Relaxed point defects in SnSi2O6 (C2/c)

Each is one defect in a periodic cell, named by the atoms that it adds and removes. Nearby atoms may have rearranged, and its site needn't be the most stable one. Unless it was free, the lattice is the bulk crystal's, which may come from another functional.

One interstitial S atom (O48SSi16Sn8, charge -1, atomic moments summing to 0.7 μB), loosely relaxed in r2SCAN:
73
Lattice="-9.7028 0 0.0062 -1.7914 8.9182 5.0464 1.7914 8.9182 -5.0464" pbc="T T T"
O -4.4 8.916 -4.798
O -6.883 8.494 -4.278
Si -1.576 8.199 -3.807
Sn -8.316 9.927 -3.773
Si -5.363 8.247 -3.682
O -4.998 6.692 -3.517
O -0.14 11.13 -3.516
O -0.018 8.394 -3.22
O -2.517 8.751 -2.621
O -0.538 4.544 -2.431
O -5.33 9.004 -2.255
O -0.518 13.45 -2.347
O -3.02 5.079 -1.81
O -7.868 9.547 -1.774
O -3.074 13.966 -1.79
O -7.693 6.757 -1.543
O -2.977 11.051 -1.548
Sn -4.37 3.502 -1.255
Si -7.283 5.226 -1.34
Si -1.447 5.196 -1.252
Sn -4.368 12.393 -1.265
Si -7.269 14.124 -1.315
Sn -9.224 7.986 -1.236
Si -2.486 9.568 -1.214
Si -6.316 9.69 -1.169
Si -1.478 14.205 -1.24
O -5.903 2.285 -1.027
O -1.005 6.71 -1.016
O -5.948 11.234 -0.99
O -5.738 5.054 -0.751
O -0.875 9.541 -0.714
O -5.712 13.998 -0.739
O -8.239 4.56 -0.216
O -8.184 13.373 -0.206
O -3.296 8.908 -0.014
O -1.553 12.936 -0.045
O -1.427 4.386 0.146
O -6.3 8.898 0.227
S -0.631 15.224 0.463
O -3.926 3.832 0.738
O -3.872 6.638 0.725
O -8.774 8.303 0.757
O -3.987 12.726 0.753
O -8.614 2.249 0.978
O -8.612 11.075 1.033
O -3.756 15.588 0.952
Si -8.188 3.763 1.185
Si -8.171 12.595 1.207
Si -2.356 3.734 1.312
Sn -5.288 5.418 1.261
Si -7.218 8.177 1.343
Sn -10.158 9.867 1.318
Si -2.404 12.541 1.273
Sn -5.277 14.361 1.254
Si -3.302 7.995 1.405
O -6.817 6.643 1.526
O -1.984 11.057 1.682
O -6.631 3.851 1.77
O -1.683 8.288 1.811
O -6.619 12.768 1.792
O -9.118 4.453 2.31
O -4.309 8.927 2.317
O -9.117 13.324 2.31
O -7.174 8.954 2.753
O -3.109 6.896 3.112
O -9.666 9.512 3.314
O -9.459 6.738 3.56
O -4.625 11.213 3.557
Si -4.242 9.67 3.739
Sn -1.361 7.867 3.828
Si -8.112 9.666 3.867
O -2.689 9.489 4.341
O -5.183 9.024 4.899

One interstitial S atom (O48SSi16Sn8, charge +1, atomic moments summing to 0.7 μB), loosely relaxed in r2SCAN:
73
Lattice="-9.7028 0 0.0062 -1.7914 8.9182 5.0464 1.7914 8.9182 -5.0464" pbc="T T T"
O -4.476 8.959 -4.887
O -6.97 8.522 -4.273
Si -1.586 8.126 -3.883
Sn 1.237 9.936 -3.816
Si -5.473 8.857 -3.651
O -0.287 11.1 -3.48
O -0.016 8.283 -3.31
O -5.016 7.506 -2.785
O -2.52 8.865 -2.786
O -0.555 4.433 -2.359
O -5.393 9.826 -2.383
O -0.55 13.471 -2.35
O -3.05 4.995 -1.811
O -7.934 9.553 -1.814
O -3.06 13.949 -1.81
O -7.745 6.619 -1.716
O -2.873 11.156 -1.532
Si -7.339 5.099 -1.387
Si -2.456 9.619 -1.365
Sn -4.396 3.429 -1.254
Sn 0.473 7.868 -1.335
Sn -4.428 12.338 -1.326
Si -7.277 14.08 -1.313
Si -1.48 5.138 -1.231
Si -1.504 14.114 -1.21
O -5.975 2.274 -1.074
Si -6.465 9.924 -1.123
O -1.063 6.667 -1.045
O -1.076 15.639 -0.957
O -5.772 5.022 -0.792
O -0.892 9.452 -0.802
O -5.684 14.004 -0.819
O -6.112 11.425 -0.698
O -8.302 4.557 -0.216
O -3.378 8.911 -0.24
O -8.153 13.358 -0.135
O -6.31 8.867 0.087
O -1.466 4.342 0.173
O -1.423 13.283 0.17
O -3.983 3.823 0.733
O -8.788 8.208 0.668
O -3.894 12.651 0.682
O -8.731 2.234 0.917
O -3.765 6.581 0.947
O -8.594 10.922 0.875
O -3.798 15.511 1.005
Si -8.263 3.741 1.166
Sn -5.311 5.393 1.231
Si -3.349 8.106 1.156
Si -7.219 8.157 1.239
Sn -0.458 9.762 1.191
Si -8.158 12.413 1.194
Sn -5.182 14.136 1.202
Si -2.421 3.724 1.321
Si -2.332 12.552 1.287
O -6.802 6.638 1.455
O -1.926 11.028 1.491
S -7.374 15.171 1.494
O -6.691 3.808 1.74
O -1.792 8.22 1.768
O -6.612 12.541 1.792
O -9.182 4.424 2.312
O -4.293 8.804 2.27
O -9.137 13.084 2.324
O -7.186 8.958 2.643
O -9.692 9.467 3.203
O -4.674 11.126 3.513
O -9.523 6.701 3.678
Si -4.273 9.594 3.674
Si -8.13 9.663 3.742
Sn -1.349 7.951 3.799
O -2.713 9.498 4.276
O -5.206 8.886 4.791

One interstitial S atom (O48SSi16Sn8, charge +3, atomic moments summing to 0.7 μB), loosely relaxed in r2SCAN:
73
Lattice="-9.7028 0 0.0062 -1.7914 8.9182 5.0464 1.7914 8.9182 -5.0464" pbc="T T T"
O -4.531 8.904 -4.844
O -7.02 8.392 -4.336
Si -1.596 8.099 -3.863
Sn 1.158 9.684 -3.926
Si -5.448 8.152 -3.748
O -5.076 6.612 -3.59
O -0.288 10.959 -3.504
O -7.185 11.248 -3.313
O -0.033 8.173 -3.198
O -2.523 8.846 -2.76
O -0.547 4.543 -2.291
O -5.383 8.876 -2.309
O -0.556 13.321 -2.335
O -3.108 4.993 -1.756
O -3.011 14.039 -1.825
O -8.077 9.693 -1.748
S -7.885 11.195 -1.634
O -2.772 11.242 -1.571
O -7.862 6.577 -1.459
Si -2.403 9.718 -1.429
Sn -4.459 3.448 -1.279
Si -7.404 5.045 -1.302
Si -7.232 14.336 -1.253
Si -1.558 5.091 -1.153
Sn 0.301 7.733 -1.173
Sn -4.279 12.496 -1.216
Si -1.438 14.127 -1.238
O -5.986 2.253 -1.063
O -0.999 15.662 -1.138
O -1.255 6.638 -0.841
Si -5.269 9.39 -0.813
O -5.493 10.973 -0.763
O -5.836 5.002 -0.738
O -0.948 9.428 -0.738
O -5.714 13.98 -0.704
O -3.607 9.047 -0.321
O -8.302 4.225 -0.194
O -8.245 13.632 -0.192
O -1.479 4.202 0.19
O -6.166 8.628 0.235
O -1.431 13.41 0.203
O -8.633 11.206 0.628
O -4.012 3.791 0.735
O -8.758 8.346 0.689
O -3.805 6.643 0.848
O -3.906 12.784 0.774
O -3.799 15.505 1.018
Si -8.23 12.718 1.143
Sn -5.306 5.4 1.224
Si -3.359 8.128 1.164
Sn -10.106 9.954 1.21
Si -2.466 3.597 1.319
Si -8.244 3.841 1.348
Si -7.228 8.077 1.331
Si -2.339 12.69 1.337
Sn -5.317 14.305 1.309
O -6.91 6.523 1.547
O -1.925 11.146 1.476
O -1.798 8.342 1.647
O -6.691 12.751 1.755
O -6.689 3.789 1.864
O -9.147 4.7 2.35
O -4.304 8.83 2.253
O -9.22 13.181 2.325
O -7.189 8.94 2.691
O -9.698 9.582 3.191
O -4.736 11.14 3.478
O -9.36 6.956 3.59
Si -4.296 9.63 3.65
Sn -1.312 7.995 3.667
Si -8.131 9.631 3.813
O -2.689 9.547 4.182
O -5.113 8.889 4.833

One interstitial P atom (O48PSi16Sn8, charge -3), loosely relaxed in r2SCAN:
73
Lattice="-9.7028 0 0.0062 -1.7914 8.9182 5.0464 1.7914 8.9182 -5.0464" pbc="T T T"
O -6.982 8.434 -4.477
Si -1.652 8.23 -3.981
Si -5.478 8.154 -3.808
Sn 1.294 9.894 -3.797
O -5.004 6.645 -3.564
O -0.185 11.183 -3.584
O -0.157 8.504 -3.402
O -2.604 8.908 -2.848
P -7.982 6.513 -2.711
O -5.438 9.013 -2.441
O -0.668 4.438 -2.328
O -0.528 13.465 -2.326
O -3.116 5.066 -1.829
O -7.93 9.7 -1.818
O -3.035 13.931 -1.819
O -2.845 11.183 -1.573
Si -2.456 9.643 -1.416
Sn -4.449 3.467 -1.253
Sn 0.445 7.826 -1.32
Si -6.377 9.661 -1.262
Sn -4.373 12.409 -1.319
Si -7.346 14.116 -1.314
Si -7.329 5.233 -1.186
Si -1.572 5.23 -1.24
Si -1.511 14.143 -1.23
O -1.281 6.782 -1.064
O -1.12 15.688 -1.08
O -5.846 11.156 -0.993
O -5.842 2.138 -0.868
O -5.695 4.966 -0.754
O -0.91 9.483 -0.836
O -5.773 13.97 -0.767
O -8.32 4.264 -0.277
O -3.407 8.952 -0.305
O -8.245 13.499 -0.119
O -6.309 17.622 0.038
O -6.331 8.798 0.092
O -1.494 4.487 0.186
O -7.247 6.41 0.244
O -1.45 13.357 0.181
O -8.865 8.228 0.713
O -8.61 11.093 0.723
O -3.926 12.757 0.682
O -3.976 3.879 0.751
O -3.782 6.653 0.939
O -3.81 15.592 0.925
O -8.621 2.135 1.085
Si -3.364 8.18 1.109
Si -8.246 3.674 1.196
Sn -5.464 5.592 1.227
Si -7.208 7.924 1.211
Sn -10.072 9.86 1.166
Si -8.179 12.555 1.217
Sn -5.301 14.312 1.222
Si -2.433 3.778 1.299
Si -2.37 12.623 1.294
O -1.911 11.1 1.436
O -1.803 8.305 1.695
O -6.58 12.675 1.718
O -6.693 3.887 1.775
O -4.242 8.989 2.195
O -9.174 4.385 2.334
O -6.306 7.041 2.29
O -7.352 9.129 2.437
O -9 12.917 2.527
O -9.739 9.577 3.206
O -9.587 6.708 3.463
O -4.663 11.236 3.485
Si -4.279 9.695 3.633
Sn -1.377 7.998 3.691
Si -8.131 9.607 3.735
O -2.739 9.56 4.251
O -5.29 8.976 4.674

One interstitial P atom (O48PSi16Sn8, charge -1), loosely relaxed in r2SCAN:
73
Lattice="-9.7028 0 0.0062 -1.7914 8.9182 5.0464 1.7914 8.9182 -5.0464" pbc="T T T"
O -4.524 8.842 -4.872
O -7.048 8.379 -4.339
Si -1.561 8.556 -3.932
Sn -8.343 9.991 -3.77
Si -5.507 8.195 -3.746
O -5.219 6.641 -3.531
O -0.197 11.143 -3.422
O -0.015 8.568 -3.316
O -2.583 8.948 -2.762
O -1.107 6.474 -2.602
O -5.424 8.998 -2.353
O -0.574 13.501 -2.399
O -0.565 4.167 -2.298
O -3.063 5.098 -1.76
O -7.93 9.5 -1.787
O -3.056 13.955 -1.806
O -7.716 6.741 -1.627
O -2.916 11.177 -1.537
Si -7.291 5.219 -1.383
Sn 0.321 7.787 -1.352
Si -7.351 14.11 -1.373
Sn -4.352 3.508 -1.301
Si -1.398 5.214 -1.294
Si -2.499 9.665 -1.311
Sn -4.445 12.393 -1.254
Si -6.388 9.649 -1.217
Si -1.494 14.059 -1.182
O -5.876 2.254 -1.045
O -5.994 11.187 -1.042
O -1.008 15.572 -0.927
O -5.736 5.077 -0.786
O -0.936 9.428 -0.787
O -5.804 13.954 -0.791
O -0.745 6.427 -0.366
O -3.46 0.462 -0.253
O -8.288 13.396 -0.258
O -8.204 4.529 -0.245
O -3.412 8.901 -0.219
O -1.516 4.192 0.039
O -1.441 13.101 0.133
O -6.267 8.854 0.184
O -3.987 3.793 0.726
O -8.763 8.306 0.675
O -3.981 12.559 0.71
P -3.273 15.361 0.829
O -8.59 2.218 0.938
O -3.78 6.598 0.985
O -8.631 11.081 0.973
Si -8.21 3.754 1.155
Sn -5.301 5.381 1.237
Si -3.343 8.114 1.189
Sn -10.103 9.788 1.209
Si -8.241 12.614 1.153
Si -2.397 3.731 1.277
Si -7.232 8.152 1.28
Si -2.429 12.432 1.282
Sn -5.445 14.37 1.276
O -2.005 10.892 1.409
O -6.814 6.624 1.488
O -6.685 12.769 1.747
O -6.664 3.848 1.776
O -1.79 8.234 1.778
O -9.188 4.424 2.254
O -4.274 8.789 2.337
O -9.159 13.314 2.28
O -7.198 8.924 2.7
O -9.685 9.521 3.234
O -4.643 11.259 3.214
O -9.533 6.733 3.523
Si -4.208 9.786 3.603
Sn -1.362 7.957 3.774
Si -8.121 9.651 3.815
O -2.697 9.585 4.268

One interstitial P atom (O48PSi16Sn8, charge +1), loosely relaxed in r2SCAN:
73
Lattice="-9.7028 0 0.0062 -1.7914 8.9182 5.0464 1.7914 8.9182 -5.0464" pbc="T T T"
O -4.699 8.848 -4.885
O -7.141 8.258 -3.96
Si -1.579 8.18 -3.878
Sn 1.297 9.987 -3.768
Si -5.46 8.2 -3.618
O -5.046 6.662 -3.508
O -0.163 11.241 -3.377
O -0.008 8.311 -3.284
O -2.532 8.859 -2.763
O -0.549 4.505 -2.333
O -5.361 9.047 -2.265
O -0.591 13.66 -2.304
O -3.045 5.087 -1.787
O -3.127 13.957 -1.766
O -7.925 9.555 -1.75
O -2.877 11.183 -1.553
O -7.739 6.692 -1.544
Si -2.477 9.65 -1.362
Si -7.193 14.065 -1.438
Sn -4.359 3.5 -1.259
Si -7.298 5.167 -1.333
Sn -9.236 7.951 -1.266
Sn -4.426 12.346 -1.254
Si -1.481 5.222 -1.21
Si -6.371 9.673 -1.148
Si -1.637 14.016 -1.117
O -5.869 2.263 -0.974
O -1.075 6.755 -1.048
O -5.977 11.198 -0.911
O -5.735 5.057 -0.754
O -0.904 9.542 -0.805
O -5.691 13.944 -0.753
O -1.396 15.542 -0.516
O -8.226 4.46 -0.212
O -3.412 8.969 -0.232
O -8.186 13.554 -0.231
O -1.435 4.474 0.222
O -6.301 8.823 0.215
O -1.455 13.069 0.169
P -9.687 15.646 0.407
O -8.801 8.336 0.73
O -3.928 3.89 0.759
O -3.962 12.729 0.756
O -8.547 2.081 0.92
O -8.582 11.159 0.857
O -3.792 6.652 1.036
O -3.799 15.575 0.959
Sn -0.416 9.978 1.137
Si -8.153 3.612 1.156
Si -3.362 8.182 1.169
Si -8.16 12.668 1.15
Sn -5.313 5.411 1.252
Si -7.249 8.141 1.337
Sn -5.297 14.344 1.255
Si -2.376 3.836 1.37
Si -2.433 12.538 1.369
O -6.849 6.605 1.504
O -1.746 8.278 1.626
O -2.017 11.015 1.617
O -6.615 3.786 1.767
O -6.617 12.777 1.767
O -9.122 4.178 2.33
O -4.217 8.875 2.347
O -9.112 13.278 2.31
O -7.171 8.939 2.74
O -9.197 6.652 3.127
O -9.637 9.596 3.144
Sn -10.708 7.89 3.432
O -4.61 11.221 3.521
Si -4.184 9.69 3.74
Si -8.105 9.676 3.831
O -2.658 9.54 4.362
O -5.187 9.021 4.841

One interstitial P atom (O48PSi16Sn8, charge +3), loosely relaxed in r2SCAN:
73
Lattice="-9.7028 0 0.0062 -1.7914 8.9182 5.0464 1.7914 8.9182 -5.0464" pbc="T T T"
O -4.534 8.899 -4.827
O -7.027 8.364 -4.329
Si -1.596 8.102 -3.86
Sn 1.195 9.724 -3.869
Si -5.462 8.085 -3.793
O -5.113 6.542 -3.692
O -0.22 11.034 -3.476
O -6.997 11.181 -3.344
O -0.037 8.202 -3.209
O -2.522 8.833 -2.737
O -0.59 4.541 -2.328
O -5.327 8.682 -2.297
O -0.558 13.391 -2.341
O -3.114 5.034 -1.763
O -7.954 9.613 -1.794
O -3.022 14.065 -1.832
P -7.402 11.076 -1.578
O -2.902 11.212 -1.588
O -7.831 6.622 -1.42
Si -2.414 9.721 -1.421
Sn -4.454 3.464 -1.272
Si -7.395 5.086 -1.308
Sn -4.305 12.554 -1.26
Si -7.309 14.274 -1.286
Si -1.553 5.146 -1.177
Sn 0.354 7.821 -1.194
Si -1.45 14.153 -1.231
O -1.038 15.691 -1.102
O -5.973 2.261 -1.024
O -5.752 10.837 -1.019
O -1.211 6.692 -0.913
Si -5.277 9.229 -0.835
O -5.824 5.025 -0.743
O -0.961 9.478 -0.722
O -5.775 13.909 -0.721
O -3.641 9.087 -0.292
O -8.29 4.231 -0.228
O -8.305 13.607 -0.193
O -1.467 4.283 0.181
O -1.484 13.385 0.181
O -6.169 8.618 0.29
O -3.988 3.826 0.739
O -8.772 8.351 0.715
O -3.961 12.727 0.736
O -3.816 6.691 0.846
O -8.613 11.168 0.813
O -3.823 15.511 0.982
Sn -5.296 5.426 1.208
Si -3.365 8.161 1.213
Sn -10.112 9.965 1.249
Si -8.251 12.71 1.156
Si -2.428 3.654 1.319
Si -8.235 3.828 1.305
Si -2.378 12.664 1.32
Sn -5.328 14.289 1.296
Si -7.261 8.064 1.374
O -1.973 11.124 1.468
O -6.915 6.517 1.574
O -1.803 8.352 1.671
O -6.673 3.813 1.836
O -6.693 12.747 1.757
O -9.154 4.694 2.285
O -4.302 8.87 2.294
O -9.226 13.258 2.313
O -7.201 8.934 2.725
O -9.709 9.578 3.233
O -4.713 11.179 3.504
O -9.403 6.908 3.57
Sn -1.322 7.996 3.7
Si -4.284 9.666 3.697
Si -8.138 9.646 3.837
O -2.684 9.566 4.232
O -5.135 8.93 4.856

One interstitial P atom (O48PSi16Sn8, charge +5), loosely relaxed in r2SCAN:
73
Lattice="-9.7028 0 0.0062 -1.7914 8.9182 5.0464 1.7914 8.9182 -5.0464" pbc="T T T"
O -4.5 8.984 -4.814
O -6.983 8.372 -4.219
Si -1.601 8.361 -3.944
Sn 1.346 9.921 -3.798
Si -5.413 8.36 -3.63
O -0.201 11.09 -3.628
O -0.029 8.373 -3.359
O -5.011 6.829 -3.346
O -2.512 9.001 -2.767
O -5.42 9.296 -2.272
O -0.556 13.332 -2.3
O -0.697 4.462 -2.152
O -3.121 5.105 -1.792
O -7.997 9.529 -1.741
O -2.999 13.94 -1.699
O -7.758 6.711 -1.608
Sn 0.415 7.916 -1.407
Si -7.212 14.243 -1.428
Sn -4.452 3.575 -1.344
Si -7.384 5.21 -1.289
Si -2.521 9.608 -1.284
O -2.991 11.138 -1.236
Sn -4.353 12.494 -1.17
Si -1.425 14.12 -1.225
Si -1.596 5.328 -1.084
Si -6.479 9.624 -1.112
O -1.181 6.85 -1.036
O -1.046 15.625 -0.934
O -5.811 5.021 -0.812
O -0.931 9.545 -0.696
O -5.688 14.024 -0.719
O -6.418 11.245 -0.55
O -8.112 13.392 -0.35
O -8.259 4.456 -0.195
O -3.383 8.787 -0.196
O -6.283 8.75 0.209
O -1.135 13.28 0.214
O -1.517 4.529 0.282
Si -7.443 12.155 0.413
O -8.747 8.185 0.65
O -3.977 3.748 0.662
O -9.008 11.427 0.833
O -3.795 15.745 0.838
O -4.004 12.731 0.863
O -8.603 2.175 1.072
O -3.744 6.463 1.051
Si -8.186 3.695 1.213
Si -3.385 8.001 1.199
Si -2.416 3.693 1.316
Sn -5.299 5.304 1.268
Si -7.209 8.005 1.317
Sn -0.449 9.458 1.253
P -0.451 12.485 1.266
Sn -5.299 14.585 1.271
O -6.851 6.47 1.488
O -1.6 11.426 1.692
O -6.595 12.726 1.67
O -6.626 3.751 1.871
O -1.846 8.181 1.865
Si -3.162 12.156 2.12
O -9.089 4.5 2.267
O -4.311 8.762 2.296
O -9.465 13.259 2.337
O -7.213 8.812 2.701
O -4.191 11.245 3.08
O -9.667 9.543 3.21
O -9.415 6.846 3.549
Si -4.12 9.621 3.628
Si -8.078 9.61 3.804
O -7.617 11.143 3.776
Sn -11.013 7.918 3.921
O -2.602 9.524 4.252
O -5.182 9.282 4.782

One interstitial P atom (O48PSi16Sn8, charge -2, atomic moments summing to 0.5 μB), loosely relaxed in r2SCAN:
73
Lattice="-9.7028 0 0.0062 -1.7914 8.9182 5.0464 1.7914 8.9182 -5.0464" pbc="T T T"
O -6.981 8.4 -4.424
Si -1.673 8.25 -3.965
Si -5.444 8.173 -3.809
Sn 1.291 9.9 -3.808
O -5.049 6.643 -3.525
O -0.18 11.177 -3.54
O -0.164 8.501 -3.385
P -8.058 6.424 -2.792
O -2.615 8.945 -2.837
O -0.621 4.517 -2.357
O -5.427 8.99 -2.419
O -0.52 13.486 -2.334
O -3.105 5.044 -1.825
O -7.913 9.568 -1.834
O -3.032 13.945 -1.828
O -2.861 11.212 -1.543
Si -2.472 9.673 -1.401
Sn -4.417 3.426 -1.256
Sn 0.384 7.873 -1.303
Si -6.357 9.673 -1.257
Sn -4.387 12.441 -1.315
Si -7.352 14.112 -1.302
Si -7.288 5.225 -1.178
Si -1.568 5.223 -1.235
Si -1.508 14.145 -1.233
O -5.892 11.196 -1.067
O -1.117 15.687 -1.052
O -1.278 6.774 -1.034
O -5.841 2.129 -0.895
O -5.671 4.929 -0.768
O -0.922 9.513 -0.824
O -5.781 13.979 -0.746
O -3.407 8.967 -0.287
O -8.323 4.34 -0.247
O -8.252 13.487 -0.11
O -7.169 6.545 0.003
O -6.283 17.619 0.042
O -6.296 8.886 0.134
O -1.477 4.444 0.171
O -1.453 13.351 0.177
O -3.963 3.866 0.749
O -8.859 8.236 0.685
O -8.616 11.077 0.746
O -3.94 12.766 0.694
O -3.764 6.647 0.924
O -3.849 15.616 0.952
O -8.631 2.147 1.066
Si -3.353 8.174 1.113
Si -8.25 3.685 1.204
Sn -5.418 5.564 1.202
Si -7.205 7.945 1.163
Sn -10.091 9.861 1.185
Si -8.185 12.543 1.223
Sn -5.325 14.32 1.241
Si -2.418 3.773 1.307
Si -2.383 12.625 1.291
O -1.92 11.109 1.474
O -1.795 8.304 1.706
O -6.592 12.673 1.733
O -6.69 3.902 1.763
O -6.411 6.935 2.205
O -4.249 8.934 2.22
O -9.177 4.385 2.345
O -7.34 9.088 2.439
O -9.029 12.932 2.525
O -9.731 9.554 3.219
O -9.583 6.707 3.482
O -4.623 11.221 3.471
Si -4.267 9.674 3.637
Sn -1.37 7.984 3.71
Si -8.117 9.589 3.724
O -2.726 9.542 4.262
O -5.292 8.989 4.688

One interstitial P atom (O48PSi16Sn8, atomic moments summing to 0.6 μB), loosely relaxed in r2SCAN:
73
Lattice="-9.7028 0 0.0062 -1.7914 8.9182 5.0464 1.7914 8.9182 -5.0464" pbc="T T T"
O -4.479 8.762 -4.848
O -6.984 8.395 -4.268
Si -1.598 8.256 -3.833
Sn 1.319 9.96 -3.763
Si -5.429 8.293 -3.627
O -0.217 11.173 -3.521
O -4.989 6.774 -3.306
O -0.047 8.414 -3.266
O -2.533 8.967 -2.715
O -7.657 5.844 -2.418
O -5.362 9.326 -2.363
O -0.563 4.533 -2.262
O -0.564 13.496 -2.27
O -7.908 9.84 -1.801
O -3.064 14.079 -1.78
O -3.084 5.067 -1.749
P -7.159 7.159 -1.659
O -2.892 11.28 -1.479
Si -7.312 4.599 -1.426
Si -2.504 9.741 -1.301
Sn -4.335 3.431 -1.228
Si -1.529 5.245 -1.166
Sn 0.307 8.039 -1.189
Si -6.382 9.898 -1.198
Sn -4.384 12.535 -1.214
Si -7.35 14.145 -1.229
Si -1.51 14.205 -1.163
O -1.213 6.795 -0.998
O -1.093 15.731 -0.969
O -5.936 11.389 -0.852
O -5.802 2.192 -0.804
O -5.805 4.858 -0.764
O -0.95 9.599 -0.698
O -5.776 14.097 -0.671
O -8.296 4.54 -0.166
O -3.426 9.027 -0.179
O -8.252 13.441 -0.067
O -6.385 8.996 0.162
O -1.473 13.413 0.243
O -1.458 4.482 0.251
O -8.475 10.899 0.676
O -3.951 3.903 0.771
O -3.953 12.849 0.787
O -8.871 8.302 0.883
O -8.646 2.258 0.971
O -3.778 6.67 0.954
O -3.8 15.636 1.041
Si -8.111 12.378 1.146
Sn -5.315 5.46 1.227
Si -3.35 8.196 1.201
Si -8.243 3.761 1.269
Si -7.265 8.254 1.316
Sn -10.118 9.943 1.309
Sn -5.329 14.419 1.321
Si -2.397 3.788 1.373
Si -2.395 12.689 1.36
O -6.794 6.728 1.471
O -1.954 11.159 1.523
O -6.677 3.929 1.826
O -1.801 8.358 1.81
O -6.631 12.733 1.816
O -4.301 8.848 2.338
O -9.17 4.432 2.407
O -9.125 12.408 2.458
O -7.156 9.028 2.727
O -9.657 9.582 3.312
O -4.584 11.206 3.481
O -9.577 6.739 3.6
Si -4.238 9.664 3.723
Sn -11.043 8.018 3.825
Si -8.086 9.635 3.9
O -2.685 9.567 4.323
O -5.215 9.03 4.841

One interstitial P atom (O48PSi16Sn8, charge +2, atomic moments summing to 0.6 μB), loosely relaxed in r2SCAN:
73
Lattice="-9.7028 0 0.0062 -1.7914 8.9182 5.0464 1.7914 8.9182 -5.0464" pbc="T T T"
O -4.663 8.834 -4.893
O -7.127 8.039 -4.257
Si -1.611 8.225 -3.861
Sn 1.274 9.988 -3.755
Si -5.431 8.103 -3.698
O -5.021 6.588 -3.504
O -0.223 11.189 -3.461
O -0.049 8.408 -3.257
O -2.566 8.91 -2.756
O -0.523 4.53 -2.356
O -5.454 8.948 -2.352
O -0.516 13.575 -2.369
O -3.03 5.076 -1.802
O -7.913 9.506 -1.798
O -3.029 14.062 -1.772
O -7.751 6.653 -1.683
O -2.832 11.258 -1.532
Si -2.47 9.709 -1.357
Sn -4.358 3.493 -1.261
Si -7.284 5.127 -1.329
Sn 0.446 7.95 -1.263
Sn -4.411 12.408 -1.276
Si -7.293 14.103 -1.342
Si -1.471 5.212 -1.228
Si -6.349 9.652 -1.198
Si -1.492 14.072 -1.208
O -5.872 2.257 -0.973
O -1.078 6.748 -1.037
O -5.924 11.174 -1.006
O -5.731 5.07 -0.757
O -0.903 9.544 -0.789
O -5.729 13.997 -0.755
O -0.843 15.564 -0.713
O -8.236 4.501 -0.195
O -3.426 9.031 -0.236
O -8.204 13.388 -0.203
O -1.413 4.42 0.173
O -6.308 8.818 0.179
O -1.42 13.286 0.197
O -3.937 3.899 0.735
O -8.81 8.286 0.724
O -3.93 12.764 0.716
O -8.522 11.038 0.94
O -8.602 2.138 0.972
O -3.776 6.671 0.991
P -9.881 15.394 1.017
O -3.758 15.6 0.975
Si -3.378 8.207 1.141
Si -8.184 3.682 1.196
Sn -5.299 5.443 1.244
Sn -0.415 9.929 1.168
Si -8.116 12.561 1.184
Sn -5.252 14.333 1.247
Si -2.378 3.799 1.301
Si -7.245 8.151 1.319
Si -2.395 12.598 1.327
O -6.857 6.614 1.504
O -1.966 11.08 1.528
O -1.788 8.309 1.69
O -6.62 3.833 1.775
O -6.576 12.729 1.773
O -9.131 4.357 2.321
O -4.254 8.861 2.334
O -9.088 13.185 2.342
O -7.201 8.944 2.72
O -9.686 9.592 3.202
O -9.539 6.713 3.507
O -4.588 11.225 3.527
Sn -10.97 8.053 3.618
Si -4.231 9.684 3.714
Si -8.121 9.673 3.825
O -2.663 9.487 4.332
O -5.198 9.018 4.829

One interstitial P atom (O48PSi16Sn8, charge +4, atomic moments summing to 0.8 μB), loosely relaxed in r2SCAN:
73
Lattice="-9.7028 0 0.0062 -1.7914 8.9182 5.0464 1.7914 8.9182 -5.0464" pbc="T T T"
O -4.481 8.942 -4.829
O -6.963 8.362 -4.232
Si -1.601 8.341 -3.937
Sn -8.337 9.926 -3.791
Si -5.395 8.34 -3.624
O -0.181 11.101 -3.576
O -0.027 8.369 -3.373
O -4.966 6.823 -3.329
O -2.497 8.951 -2.729
O -5.431 9.303 -2.279
O -0.545 13.404 -2.312
O -0.697 4.454 -2.131
O -3.121 5.095 -1.797
O -7.985 9.462 -1.784
O -7.76 6.711 -1.677
O -3.011 13.949 -1.725
Sn 0.415 7.894 -1.42
O -2.599 11.267 -1.387
Si -7.204 14.2 -1.406
Sn -4.491 3.609 -1.324
Si -7.402 5.22 -1.302
Si -2.401 9.689 -1.304
Sn -4.3 12.325 -1.271
O -5.874 2.265 -1.16
Si -1.457 14.118 -1.216
Si -1.608 5.319 -1.075
Si -6.496 9.568 -1.091
O -1.185 6.839 -1.018
O -1.078 15.625 -0.906
O -5.835 5.065 -0.821
O -0.843 9.491 -0.691
O -5.702 14.047 -0.715
O -6.626 11.069 -0.38
O -8.131 13.36 -0.329
O -8.324 4.549 -0.196
O -3.34 9.048 -0.136
O -6.24 8.581 0.149
O -1.162 13.283 0.225
O -1.508 4.517 0.289
Si -7.502 12.118 0.464
O -3.958 3.787 0.665
O -8.723 8.165 0.657
O -3.785 15.732 0.837
O -3.795 6.569 0.892
O -9.081 11.415 0.874
O -4.003 12.736 0.882
O -8.6 2.191 0.971
Si -8.161 3.71 1.171
Si -3.402 8.085 1.159
Sn -5.283 14.533 1.214
Si -2.411 3.701 1.336
Sn -5.302 5.357 1.276
Si -7.191 8.013 1.336
Sn -10.122 9.441 1.275
P -0.514 12.474 1.289
O -6.847 6.501 1.641
O -6.575 3.776 1.68
O -1.65 11.414 1.71
O -6.648 12.713 1.71
O -1.864 8.195 1.857
Si -3.198 12.161 2.142
O -9.056 4.421 2.301
O -4.329 8.75 2.317
O -9.502 13.241 2.352
O -7.208 8.963 2.636
O -4.206 11.235 3.109
O -9.672 9.526 3.231
O -9.465 6.794 3.504
Si -4.131 9.618 3.645
Si -8.086 9.64 3.819
Sn -11.023 7.886 3.923
O -2.61 9.507 4.26
O -5.193 9.288 4.803
